Relaxed structures from a DFT study of these cases:
- MoCl5 adsorbed on a full inhibitor layer of acetylacetone (enol) (bound by Hacac → C5H7O2* + ½ H2; 3.3 per nm²), less one molecule per cell, on bare Mo(110)
- the reaction [C5H7O2]* + MoCl5 → Cl* + [C5H7O2]MoCl4* at a full inhibitor layer of acetylacetone (enol) (bound by Hacac → C5H7O2* + ½ H2; 3.3 per nm²) on bare Mo(110)
- the reaction MoCl5 → MoCl4* + Cl* at a full inhibitor layer of acetylacetone (enol) (bound by Hacac → C5H7O2* + ½ H2; 3.3 per nm²), less one molecule per cell, on bare Mo(110)
- the reaction MoCl5 → MoCl4* + Cl* at a full inhibitor layer of acetylacetone (enol) (bound by Hacac → C5H7O2* + ½ H2; 3.3 per nm²) on bare Mo(110)
- MoCl5 adsorbed on a full inhibitor layer of acetylacetone (enol) (bound by Hacac → C5H7O2* + ½ H2; 3.3 per nm²) on bare Mo(110)

They can include metastable forms and reference structures, such as a clean host or a free molecule. Learned potentials proposed many of the starting structures, and made any amorphous part.

A slab (C25Cl5H35Mo89O10, net moment 2 μB), relaxed in r2SCAN+rVV10 with the first 44 atoms held:
164
Lattice="12.9631 0 0 -6.1003 11.8623 0 0 0 27.5" pbc="T T F"
Mo 6.482 0 6
Mo 9.15 0.539 6
Mo 11.819 1.078 6
Mo 1.525 1.618 6
Mo 4.194 2.157 6
Mo 6.863 2.696 6
Mo 9.532 3.235 6
Mo -0.762 3.774 6
Mo 1.906 4.314 6
Mo 4.575 4.853 6
Mo 7.244 5.392 6
Mo -3.05 5.931 6
Mo -0.381 6.47 6
Mo 2.288 7.01 6
Mo 4.957 7.549 6
Mo 7.625 8.088 6
Mo -2.669 8.627 6
Mo 0 9.166 6
Mo 2.669 9.706 6
Mo 5.338 10.245 6
Mo -4.957 10.784 6
Mo -2.288 11.323 6
Mo 0 0 8.223
Mo 2.669 0.539 8.223
Mo 5.338 1.078 8.223
Mo 8.007 1.618 8.223
Mo 10.676 2.157 8.223
Mo 0.381 2.696 8.223
Mo 3.05 3.235 8.223
Mo 5.719 3.774 8.223
Mo 8.388 4.314 8.223
Mo -1.906 4.853 8.223
Mo 0.763 5.392 8.223
Mo 3.431 5.931 8.223
Mo 6.1 6.47 8.223
Mo 8.769 7.01 8.223
Mo -1.525 7.549 8.223
Mo 1.144 8.088 8.223
Mo 3.813 8.627 8.223
Mo 6.482 9.166 8.223
Mo -3.813 9.706 8.223
Mo -1.144 10.245 8.223
Mo 1.525 10.784 8.223
Mo 4.194 11.323 8.223
Mo 9.147 0.517 10.412
Mo 11.809 1.066 10.422
Mo 6.867 2.676 10.419
Mo 9.524 3.273 10.445
Mo -0.747 3.769 10.433
Mo 1.898 4.329 10.38
Mo 7.262 5.389 10.432
Mo 7.643 8.07 10.397
Mo -2.689 8.656 10.406
Mo 1.545 1.602 10.464
Mo 4.206 2.14 10.505
Mo 4.586 4.853 10.502
Mo -3.031 5.953 10.475
Mo -0.373 6.492 10.484
Mo 2.285 7.028 10.514
Mo 4.962 7.546 10.458
Mo -0.01 9.175 10.492
Mo 2.667 9.696 10.523
Mo 5.354 10.232 10.457
Mo -4.956 10.796 10.505
Mo -2.291 11.317 10.452
Mo 0.386 11.852 10.472
Mo 12.882 0.103 12.608
Mo 5.251 1.1 12.616
Mo 8.052 1.626 12.63
Mo 10.684 2.135 12.556
Mo 0.399 2.791 12.572
Mo 2.907 3.243 12.646
Mo 8.387 4.302 12.611
Mo 3.514 5.837 12.609
Mo 8.794 6.962 12.589
Mo -1.594 7.681 12.618
Mo 6.476 9.065 12.583
Mo 1.488 10.844 12.622
Mo 5.914 3.768 12.701
Mo -1.665 4.83 12.75
Mo 0.772 5.445 12.657
Mo 6.152 6.492 12.658
Mo 3.823 8.676 12.681
Mo -3.833 9.775 12.651
Mo -1.16 10.277 12.651
Mo 4.167 11.308 12.673
Mo 2.586 0.556 12.783
Mo 1.125 8.071 12.767
O 9.693 5.443 14.03
O 8.754 0.069 14.141
O -1.384 3.179 14.144
O 5.206 2.475 14.211
O 4.834 6.447 14.233
O 5.639 11.237 14.201
O 1.223 0.352 14.332
O 0.818 6.545 14.343
O 0.375 9.928 14.256
O 2.639 8.424 14.438
C 7.577 9.809 14.414
C 3.792 4.35 14.477
C 5.131 5.074 14.495
C -2.9 6.729 14.529
C 9.297 2.408 14.554
C 3.915 2.892 14.609
C -0.455 5.931 14.612
C 6.072 9.968 14.562
C 8.358 1.297 14.728
C 10.741 2.184 14.693
C -1.482 7.004 14.681
C -4.475 10.947 14.719
H 8.892 3.343 14.965
H 7.868 8.968 15.029
H 3.058 4.783 15.166
H 8.082 7.126 15.307
H -1.28 7.752 15.45
H 6.527 0.67 15.645
C 9.131 7.136 15.62
C 0.363 9.815 15.572
H -1.261 11.165 15.641
H -0.607 1.245 15.734
H 6.844 5.515 15.735
C 2.379 8.379 15.713
H 0.396 4.286 15.752
C 5.925 4.931 15.772
H 3.759 1.2 15.864
C 7.456 1.174 15.903
C 11.313 1.516 15.894
C 3.479 2.25 15.889
C -0.328 5.096 15.869
C 5.507 9.53 15.878
H 4.426 9.678 15.892
H 2.401 2.319 16.035
H 6.195 3.893 15.955
H -3.569 8.106 16.03
H 10.747 0.622 16.147
H 4.078 7.153 16.146
H 5.735 8.485 16.078
H -1.29 4.672 16.157
C -4.018 10.941 16.157
H 7.22 2.159 16.304
C 1.321 9.106 16.264
C -0.831 10.369 16.253
H 9.25 6.41 16.426
H -1.596 9.596 16.368
H -3.184 11.6 16.356
H -3.769 9.944 16.509
H 5.34 5.273 16.634
C 3.141 7.453 16.597
H 7.961 0.612 16.698
H 11.248 2.214 16.738
H 3.989 2.715 16.74
H -0.01 5.754 16.686
H 2.53 6.554 16.744
H 5.935 10.132 16.688
H -4.861 11.297 16.761
H 1.176 9.02 17.334
H -0.593 10.739 17.251
Cl 9.217 4.019 17.617
H 3.313 7.889 17.581
Cl 7.162 7.388 18.353
Cl -2.562 6.865 18.778
Mo 8.372 5.588 19.075
Cl 6.382 4.301 19.208
Cl 8.783 5.386 21.263

A slab (C25Cl5H35Mo89O10, net moment 1.9 μB), relaxed in r2SCAN+rVV10 with the first 44 atoms held:
164
Lattice="12.9631 0 0 -6.1003 11.8623 0 0 0 27.5" pbc="T T F"
Mo 6.482 0 6
Mo 9.15 0.539 6
Mo 11.819 1.078 6
Mo 1.525 1.618 6
Mo 4.194 2.157 6
Mo 6.863 2.696 6
Mo 9.532 3.235 6
Mo -0.762 3.774 6
Mo 1.906 4.314 6
Mo 4.575 4.853 6
Mo 7.244 5.392 6
Mo -3.05 5.931 6
Mo -0.381 6.47 6
Mo 2.288 7.01 6
Mo 4.957 7.549 6
Mo 7.625 8.088 6
Mo -2.669 8.627 6
Mo 0 9.166 6
Mo 2.669 9.706 6
Mo 5.338 10.245 6
Mo -4.957 10.784 6
Mo -2.288 11.323 6
Mo 0 0 8.223
Mo 2.669 0.539 8.223
Mo 5.338 1.078 8.223
Mo 8.007 1.618 8.223
Mo 10.676 2.157 8.223
Mo 0.381 2.696 8.223
Mo 3.05 3.235 8.223
Mo 5.719 3.774 8.223
Mo 8.388 4.314 8.223
Mo -1.906 4.853 8.223
Mo 0.763 5.392 8.223
Mo 3.431 5.931 8.223
Mo 6.1 6.47 8.223
Mo 8.769 7.01 8.223
Mo -1.525 7.549 8.223
Mo 1.144 8.088 8.223
Mo 3.813 8.627 8.223
Mo 6.482 9.166 8.223
Mo -3.813 9.706 8.223
Mo -1.144 10.245 8.223
Mo 1.525 10.784 8.223
Mo 4.194 11.323 8.223
Mo 9.145 0.516 10.414
Mo 11.807 1.067 10.422
Mo 6.868 2.677 10.417
Mo 9.522 3.275 10.444
Mo -0.75 3.769 10.432
Mo 1.897 4.328 10.378
Mo 7.26 5.391 10.436
Mo 7.647 8.074 10.393
Mo -2.687 8.66 10.409
Mo 1.542 1.6 10.464
Mo 4.206 2.14 10.502
Mo 4.586 4.853 10.503
Mo -3.031 5.953 10.476
Mo -0.377 6.49 10.481
Mo 2.283 7.031 10.515
Mo 4.962 7.545 10.456
Mo -0.005 9.178 10.492
Mo 2.673 9.698 10.522
Mo 5.355 10.232 10.458
Mo -4.957 10.796 10.506
Mo -2.293 11.317 10.453
Mo 0.388 11.848 10.474
Mo 12.877 0.099 12.61
Mo 5.251 1.102 12.605
Mo 8.054 1.626 12.628
Mo 10.683 2.14 12.558
Mo 0.397 2.789 12.573
Mo 2.905 3.241 12.644
Mo 8.386 4.302 12.614
Mo 3.518 5.829 12.615
Mo 8.809 6.956 12.593
Mo -1.583 7.698 12.62
Mo 6.478 9.061 12.586
Mo 1.482 10.837 12.644
Mo 5.914 3.768 12.707
Mo 0.771 5.43 12.652
Mo 6.156 6.513 12.651
Mo 1.151 8.054 12.735
Mo 3.823 8.671 12.68
Mo -3.833 9.775 12.654
Mo -1.157 10.285 12.664
Mo 4.167 11.319 12.67
Mo 2.579 0.561 12.781
Mo -1.671 4.837 12.753
O 9.694 5.468 14.039
O 8.759 0.075 14.139
O -1.39 3.186 14.149
O 5.21 2.458 14.205
O 4.839 6.422 14.229
O 5.632 11.231 14.205
O 1.213 0.342 14.335
O 0.831 6.541 14.328
O 0.283 10.156 14.343
O 2.555 8.52 14.417
C 7.572 9.802 14.415
C 3.789 4.325 14.492
C 5.128 5.044 14.499
C -2.888 6.751 14.54
C 9.29 2.414 14.557
C 3.915 2.866 14.6
C -0.448 5.939 14.605
C 6.056 9.955 14.554
C 8.355 1.299 14.727
C 10.734 2.192 14.696
C -1.467 7.019 14.679
C -4.515 10.947 14.763
H 8.882 3.348 14.968
H 7.859 8.957 15.028
H 3.053 4.751 15.184
H 8.111 7.129 15.373
H -1.259 7.763 15.452
H 6.513 0.674 15.621
C 0.227 9.829 15.607
H -1.86 10.062 15.61
H -0.613 1.249 15.73
H 0.399 4.291 15.746
H 6.858 5.471 15.723
C 9.169 7.165 15.65
C 2.291 8.436 15.693
H 3.705 1.116 15.755
C 3.471 2.175 15.849
C 5.921 4.915 15.777
C 7.444 1.167 15.896
C 11.308 1.52 15.895
C -0.32 5.105 15.864
C 5.495 9.518 15.873
H 4.416 9.674 15.89
H 2.399 2.281 16.017
H 6.161 3.875 15.99
H -3.534 8.152 16.024
H 10.742 0.624 16.146
H 3.993 7.192 16.057
H 5.718 8.472 16.072
H -1.284 4.687 16.156
C -4.126 10.961 16.222
H 7.215 2.148 16.309
C 1.206 9.098 16.26
C -1.028 10.211 16.304
H 9.329 6.467 16.475
H -3.292 11.611 16.454
H 5.346 5.299 16.628
C 3.086 7.512 16.552
H -3.919 9.967 16.611
H -1.01 11.276 16.558
H 7.938 0.588 16.686
H 11.245 2.214 16.741
H 4.014 2.572 16.716
H 0.005 5.763 16.678
H 2.469 6.627 16.745
H 5.928 10.118 16.683
H -4.994 11.349 16.77
H -1.196 9.639 17.216
H 1.034 8.914 17.313
H 3.316 7.96 17.52
Cl 9.236 4.016 17.609
Cl 7.158 7.354 18.376
Cl -2.567 6.841 18.84
Mo 8.368 5.55 19.088
Cl 6.388 4.246 19.183
Cl 8.755 5.316 21.278

A slab (C25Cl5H35Mo89O10, net moment 2.7 μB), relaxed in r2SCAN+rVV10 with the first 44 atoms held:
164
Lattice="12.9631 0 0 -6.1003 11.8623 0 0 0 27.5" pbc="T T F"
Mo 6.482 0 6
Mo 9.15 0.539 6
Mo 11.819 1.078 6
Mo 1.525 1.618 6
Mo 4.194 2.157 6
Mo 6.863 2.696 6
Mo 9.532 3.235 6
Mo -0.762 3.774 6
Mo 1.906 4.314 6
Mo 4.575 4.853 6
Mo 7.244 5.392 6
Mo -3.05 5.931 6
Mo -0.381 6.47 6
Mo 2.288 7.01 6
Mo 4.957 7.549 6
Mo 7.625 8.088 6
Mo -2.669 8.627 6
Mo 0 9.166 6
Mo 2.669 9.706 6
Mo 5.338 10.245 6
Mo -4.957 10.784 6
Mo -2.288 11.323 6
Mo 0 0 8.223
Mo 2.669 0.539 8.223
Mo 5.338 1.078 8.223
Mo 8.007 1.618 8.223
Mo 10.676 2.157 8.223
Mo 0.381 2.696 8.223
Mo 3.05 3.235 8.223
Mo 5.719 3.774 8.223
Mo 8.388 4.314 8.223
Mo -1.906 4.853 8.223
Mo 0.763 5.392 8.223
Mo 3.431 5.931 8.223
Mo 6.1 6.47 8.223
Mo 8.769 7.01 8.223
Mo -1.525 7.549 8.223
Mo 1.144 8.088 8.223
Mo 3.813 8.627 8.223
Mo 6.482 9.166 8.223
Mo -3.813 9.706 8.223
Mo -1.144 10.245 8.223
Mo 1.525 10.784 8.223
Mo 4.194 11.323 8.223
Mo 9.154 0.516 10.439
Mo 11.809 1.066 10.416
Mo 1.529 1.598 10.426
Mo 6.871 2.669 10.412
Mo 9.511 3.265 10.438
Mo -0.765 3.751 10.408
Mo 1.91 4.334 10.355
Mo 7.656 8.058 10.433
Mo -2.667 8.651 10.434
Mo 4.232 2.159 10.453
Mo 4.593 4.858 10.507
Mo 7.226 5.376 10.467
Mo -3.028 5.958 10.488
Mo -0.397 6.492 10.457
Mo 2.292 7.04 10.505
Mo 4.924 7.537 10.462
Mo -0.007 9.192 10.495
Mo 2.674 9.711 10.516
Mo 5.343 10.231 10.452
Mo -4.969 10.783 10.487
Mo -2.311 11.299 10.478
Mo 0.401 11.848 10.485
Mo 0.723 5.371 12.53
Mo 8.811 7.11 12.528
Mo -0.036 0.098 12.645
Mo 2.671 0.615 12.605
Mo 5.252 1.092 12.578
Mo 10.717 2.181 12.559
Mo 0.397 2.754 12.577
Mo 2.906 3.207 12.568
Mo 8.263 4.28 12.6
Mo 6.403 9.035 12.556
Mo 8.057 1.64 12.651
Mo -1.832 4.832 12.699
Mo 3.45 5.891 12.723
Mo 6.055 6.45 12.742
Mo -1.463 7.62 12.721
Mo 1.173 8.069 12.683
Mo 3.86 8.724 12.694
Mo -1.162 10.236 12.68
Mo 1.488 10.831 12.716
Mo 4.2 11.343 12.692
Mo 5.799 3.688 12.775
Mo -3.871 9.718 12.813
O 1.718 6.347 14.063
O -4.629 11.588 14.06
O 8.781 0.129 14.176
O -1.367 3.281 14.152
O -2.364 6.231 14.181
O 5.699 11.274 14.238
O 5.178 2.27 14.294
O 4.789 6.196 14.353
O 2.413 8.886 14.352
C 9.36 2.466 14.524
C 3.839 2.636 14.544
C 3.715 4.098 14.478
Cl 7.852 6.044 14.492
C 7.343 9.474 14.535
O 0.133 10.52 14.459
C 5.042 4.804 14.639
C 0.467 5.917 14.621
C 5.923 9.949 14.592
C 8.407 1.383 14.741
C 10.794 2.244 14.683
C -0.32 7.154 14.822
C -4.478 10.376 14.802
H 8.977 3.425 14.9
C -1.714 7.122 14.947
H 2.936 4.508 15.123
H 7.428 8.571 15.136
H 3.19 0.839 15.518
H 0.999 4.02 15.511
H 0.133 7.905 15.462
H -0.54 1.317 15.714
C 3.21 1.909 15.695
C 2.252 8.824 15.654
C 0.308 10.384 15.739
H 6.551 1.047 15.775
H 2.178 2.232 15.835
C 0.516 4.96 15.779
H -3.548 7.835 15.751
C 11.38 1.591 15.885
H 3.714 7.262 15.858
C 5.242 9.635 15.888
H 4.207 9.976 15.88
C 7.567 1.371 15.968
C -2.485 7.867 15.968
H -2.161 8.902 15.991
H 10.825 0.692 16.148
C 5.559 4.637 16.052
H -0.508 4.728 16.075
H 5.3 8.575 16.113
H -1.34 11.668 16.12
H 6.5 5.144 16.243
H 5.683 3.58 16.282
C 1.347 9.648 16.305
C -4.179 10.615 16.254
H 7.529 2.382 16.375
C 2.95 7.766 16.441
H -3.189 11.012 16.44
H 3.769 2.107 16.619
H -4.91 11.333 16.646
H 8.029 0.732 16.73
H 11.323 2.293 16.725
H 1.021 5.39 16.653
H 2.203 7.022 16.733
H 5.76 10.176 16.69
C -0.693 10.989 16.666
H 4.822 5.053 16.751
H -4.296 9.692 16.821
H -2.32 7.421 16.955
Cl 9.759 4.614 17.128
H -1.293 10.222 17.158
H 3.374 8.166 17.363
H 1.332 9.575 17.386
H -0.184 11.539 17.459
Cl 7.259 7.474 17.836
Mo 8.447 5.688 18.689
Cl 7.272 3.798 19.306
Cl -3.081 6.984 19.936

A slab (C25Cl5H35Mo89O10, net moment 2 μB), relaxed in r2SCAN+rVV10 with the first 44 atoms held:
164
Lattice="12.9631 0 0 -6.1003 11.8623 0 0 0 27.5" pbc="T T F"
Mo 6.482 0 6
Mo 9.15 0.539 6
Mo 11.819 1.078 6
Mo 1.525 1.618 6
Mo 4.194 2.157 6
Mo 6.863 2.696 6
Mo 9.532 3.235 6
Mo -0.762 3.774 6
Mo 1.906 4.314 6
Mo 4.575 4.853 6
Mo 7.244 5.392 6
Mo -3.05 5.931 6
Mo -0.381 6.47 6
Mo 2.288 7.01 6
Mo 4.957 7.549 6
Mo 7.625 8.088 6
Mo -2.669 8.627 6
Mo 0 9.166 6
Mo 2.669 9.706 6
Mo 5.338 10.245 6
Mo -4.957 10.784 6
Mo -2.288 11.323 6
Mo 0 0 8.223
Mo 2.669 0.539 8.223
Mo 5.338 1.078 8.223
Mo 8.007 1.618 8.223
Mo 10.676 2.157 8.223
Mo 0.381 2.696 8.223
Mo 3.05 3.235 8.223
Mo 5.719 3.774 8.223
Mo 8.388 4.314 8.223
Mo -1.906 4.853 8.223
Mo 0.763 5.392 8.223
Mo 3.431 5.931 8.223
Mo 6.1 6.47 8.223
Mo 8.769 7.01 8.223
Mo -1.525 7.549 8.223
Mo 1.144 8.088 8.223
Mo 3.813 8.627 8.223
Mo 6.482 9.166 8.223
Mo -3.813 9.706 8.223
Mo -1.144 10.245 8.223
Mo 1.525 10.784 8.223
Mo 4.194 11.323 8.223
Mo 11.78 1.068 10.432
Mo 6.854 2.672 10.377
Mo -0.759 3.769 10.438
Mo 1.902 4.314 10.412
Mo 7.675 8.075 10.404
Mo -2.69 8.644 10.444
Mo 0.004 9.179 10.448
Mo 5.357 10.241 10.449
Mo 9.151 0.522 10.452
Mo 1.529 1.601 10.455
Mo 4.228 2.17 10.451
Mo 9.515 3.238 10.458
Mo 4.56 4.854 10.514
Mo 7.264 5.408 10.46
Mo -3.012 5.927 10.481
Mo -0.382 6.469 10.461
Mo 2.277 7.009 10.514
Mo 4.951 7.542 10.462
Mo 2.683 9.705 10.505
Mo -4.973 10.79 10.48
Mo -2.314 11.303 10.462
Mo 0.392 11.852 10.474
Mo 0.271 2.656 12.51
Mo 2.704 0.604 12.578
Mo 5.258 1.11 12.578
Mo 8.307 4.265 12.561
Mo 6.128 6.533 12.639
Mo -1.531 7.69 12.576
Mo 1.158 8.039 12.621
Mo 6.467 9.036 12.563
Mo -1.149 10.247 12.631
Mo 1.476 10.816 12.635
Mo 12.88 0.084 12.709
Mo 8.062 1.608 12.652
Mo 10.695 2.224 12.653
Mo 2.932 3.273 12.734
Mo 5.871 3.726 12.696
Mo -1.951 4.839 12.75
Mo 0.781 5.384 12.656
Mo 3.512 5.848 12.683
Mo 8.875 7.053 12.749
Mo 3.81 8.656 12.657
Mo 4.227 11.268 12.698
Mo -3.875 9.742 12.814
O 8.816 0.075 14.037
O 0.024 6.846 14.03
O 9.358 5.222 14.109
O -4.612 11.592 14.052
O 5.412 2.322 14.244
O 4.971 6.222 14.296
O 0.308 10.116 14.324
O 5.673 11.207 14.333
O 2.458 8.221 14.374
Cl 1.113 3.61 14.52
C -1.217 6.127 14.479
C -2.374 7.132 14.541
C 4.107 2.675 14.622
C 3.97 4.128 14.605
C 5.28 4.845 14.555
C 7.388 9.477 14.589
C 5.962 9.87 14.605
C 8.696 1.369 14.719
H 10.018 3.102 14.848
C 9.296 6.495 14.777
C -4.443 10.398 14.82
C 10.02 2.014 14.985
H -2.206 7.996 15.192
H 7.522 8.562 15.155
H 3.267 4.537 15.334
H 3.788 0.775 15.472
H 6.747 0.891 15.496
H 7.173 4.675 15.644
C 2.162 8.168 15.644
C 0.251 9.78 15.584
H -1.803 10.208 15.646
C 3.612 1.816 15.741
H 5.265 8.188 15.714
C 5.172 9.272 15.736
H 4.118 9.538 15.67
C 7.709 1.263 15.848
C 6.1 4.649 15.815
C -0.962 5.656 15.891
H 2.556 1.959 15.959
H -0.083 5.025 15.994
H 3.734 6.766 16.023
C 10.817 1.663 16.073
C 8.662 6.569 16.132
H 7.581 6.675 16.105
H -1.844 5.114 16.244
C 1.158 8.943 16.215
H 7.559 2.249 16.285
H 5.869 3.68 16.253
C -0.942 10.279 16.314
C -4.152 10.659 16.271
H 3.935 11.549 16.338
H -3.321 11.334 16.439
O -1.204 2.465 16.502
H -0.83 6.526 16.544
C 2.832 7.142 16.494
H 8.077 0.604 16.641
H 5.836 5.415 16.553
H 2.139 6.3 16.634
H -0.812 11.337 16.565
H 4.173 2.04 16.659
H 8.904 5.683 16.731
H 9.077 7.431 16.657
H 5.551 9.631 16.7
H -5.038 11.116 16.729
H -3.955 9.721 16.79
C 10.655 0.411 16.851
H 5.538 11.853 17.061
H -1.135 9.725 17.231
H 0.975 8.765 17.267
H 3.053 7.53 17.489
H 10.202 0.676 17.812
Cl 1.366 3.446 17.917
Mo -0.985 3.335 18.257
Cl 9.564 3.4 18.264
Cl -1.009 5.44 19.158
Cl -0.824 1.785 19.871

A slab (C25Cl5H35Mo89O10, net moment 2 μB), relaxed in r2SCAN+rVV10 with the first 44 atoms held:
164
Lattice="12.9631 0 0 -6.1003 11.8623 0 0 0 27.5" pbc="T T F"
Mo 6.482 0 6
Mo 9.15 0.539 6
Mo 11.819 1.078 6
Mo 1.525 1.618 6
Mo 4.194 2.157 6
Mo 6.863 2.696 6
Mo 9.532 3.235 6
Mo -0.762 3.774 6
Mo 1.906 4.314 6
Mo 4.575 4.853 6
Mo 7.244 5.392 6
Mo -3.05 5.931 6
Mo -0.381 6.47 6
Mo 2.288 7.01 6
Mo 4.957 7.549 6
Mo 7.625 8.088 6
Mo -2.669 8.627 6
Mo 0 9.166 6
Mo 2.669 9.706 6
Mo 5.338 10.245 6
Mo -4.957 10.784 6
Mo -2.288 11.323 6
Mo 0 0 8.223
Mo 2.669 0.539 8.223
Mo 5.338 1.078 8.223
Mo 8.007 1.618 8.223
Mo 10.676 2.157 8.223
Mo 0.381 2.696 8.223
Mo 3.05 3.235 8.223
Mo 5.719 3.774 8.223
Mo 8.388 4.314 8.223
Mo -1.906 4.853 8.223
Mo 0.763 5.392 8.223
Mo 3.431 5.931 8.223
Mo 6.1 6.47 8.223
Mo 8.769 7.01 8.223
Mo -1.525 7.549 8.223
Mo 1.144 8.088 8.223
Mo 3.813 8.627 8.223
Mo 6.482 9.166 8.223
Mo -3.813 9.706 8.223
Mo -1.144 10.245 8.223
Mo 1.525 10.784 8.223
Mo 4.194 11.323 8.223
Mo 11.781 1.061 10.439
Mo 6.859 2.669 10.379
Mo -0.75 3.767 10.438
Mo 1.908 4.322 10.428
Mo 7.663 8.075 10.414
Mo -2.687 8.632 10.429
Mo 0.002 9.179 10.435
Mo 9.157 0.527 10.463
Mo 1.534 1.602 10.453
Mo 4.232 2.178 10.45
Mo 9.517 3.237 10.457
Mo 4.564 4.849 10.521
Mo 7.26 5.407 10.469
Mo -3.022 5.921 10.469
Mo -0.373 6.469 10.463
Mo 2.263 6.989 10.52
Mo 4.939 7.535 10.481
Mo 2.666 9.702 10.505
Mo 5.357 10.237 10.45
Mo -4.974 10.794 10.467
Mo -2.306 11.309 10.455
Mo 0.397 11.859 10.456
Mo 0.284 2.632 12.509
Mo -1.575 7.679 12.532
Mo 2.729 0.615 12.582
Mo 5.28 1.079 12.574
Mo 10.715 2.207 12.649
Mo 8.309 4.265 12.57
Mo 6.134 6.544 12.638
Mo 3.779 8.663 12.609
Mo 6.451 9.04 12.599
Mo -1.146 10.253 12.585
Mo 1.508 10.824 12.613
Mo 12.921 0.055 12.708
Mo 8.089 1.605 12.664
Mo 2.947 3.29 12.732
Mo 5.881 3.704 12.705
Mo -1.937 4.853 12.719
Mo 0.753 5.386 12.691
Mo 1.021 8.085 12.704
Mo -3.87 9.737 12.714
Mo 4.248 11.223 12.725
Mo 3.504 5.873 12.758
Mo 8.857 7.036 12.752
O -4.535 11.49 14.041
O 8.858 0.103 14.082
O 9.39 5.233 14.097
O 5.441 2.255 14.247
O 0.119 6.765 14.152
O 0.591 9.711 14.231
O 5.039 6.142 14.309
O 2.619 7.678 14.29
O 5.708 11.204 14.35
Cl 1.13 3.578 14.52
C -1.165 6.116 14.478
C -2.317 7.131 14.534
C 4.131 2.598 14.617
C 4.001 4.053 14.62
C 5.319 4.763 14.578
C 8.884 1.445 14.683
C 6.017 9.891 14.694
H 10.339 3.065 14.79
C 9.348 6.5 14.782
C 7.379 9.499 14.812
C -4.367 10.278 14.755
C 10.255 1.978 14.964
H -2.134 8 15.176
H 7.505 8.563 15.342
H 3.301 4.429 15.362
H 4.028 9.524 15.395
H 3.761 0.705 15.501
H 6.901 1.296 15.535
C 0.775 9.691 15.54
C 2.349 7.744 15.579
H 5.133 8.146 15.57
C 5.05 9.23 15.638
C 3.624 1.755 15.745
H 7.203 4.655 15.669
H -2.505 10.675 15.719
H -0.452 11.421 15.732
C 7.918 1.539 15.828
C 6.134 4.576 15.839
C -1.008 5.557 15.878
H 2.575 1.934 15.967
H -0.121 4.937 15.992
C -3.511 10.36 15.974
C 10.986 1.611 16.088
C 8.722 6.526 16.143
H 7.639 6.626 16.123
H 7.936 2.557 16.211
H -1.892 4.981 16.161
H 3.845 6.349 16.191
C 1.573 8.75 16.155
H 5.943 3.591 16.259
H 2.176 5.797 16.386
H -3.453 9.378 16.444
C -0.029 10.637 16.358
H 3.974 11.553 16.367
O -1.019 2.381 16.543
C 2.844 6.665 16.468
H 5.841 5.32 16.59
H -0.918 6.393 16.58
H 8.229 0.888 16.651
H 4.194 1.98 16.656
H 8.97 5.619 16.708
H 9.134 7.364 16.706
H 5.246 9.529 16.674
H -3.932 11.059 16.706
C 10.748 0.374 16.872
H -0.842 10.103 16.858
H 0.581 11.089 17.14
H 5.607 11.75 17.055
H 1.529 8.74 17.237
H 2.819 6.973 17.512
H 10.337 0.661 17.845
Cl 1.534 3.404 17.942
Mo -0.816 3.279 18.286
Cl 9.738 3.362 18.302
Cl -0.824 5.394 19.165
Cl -0.663 1.745 19.915
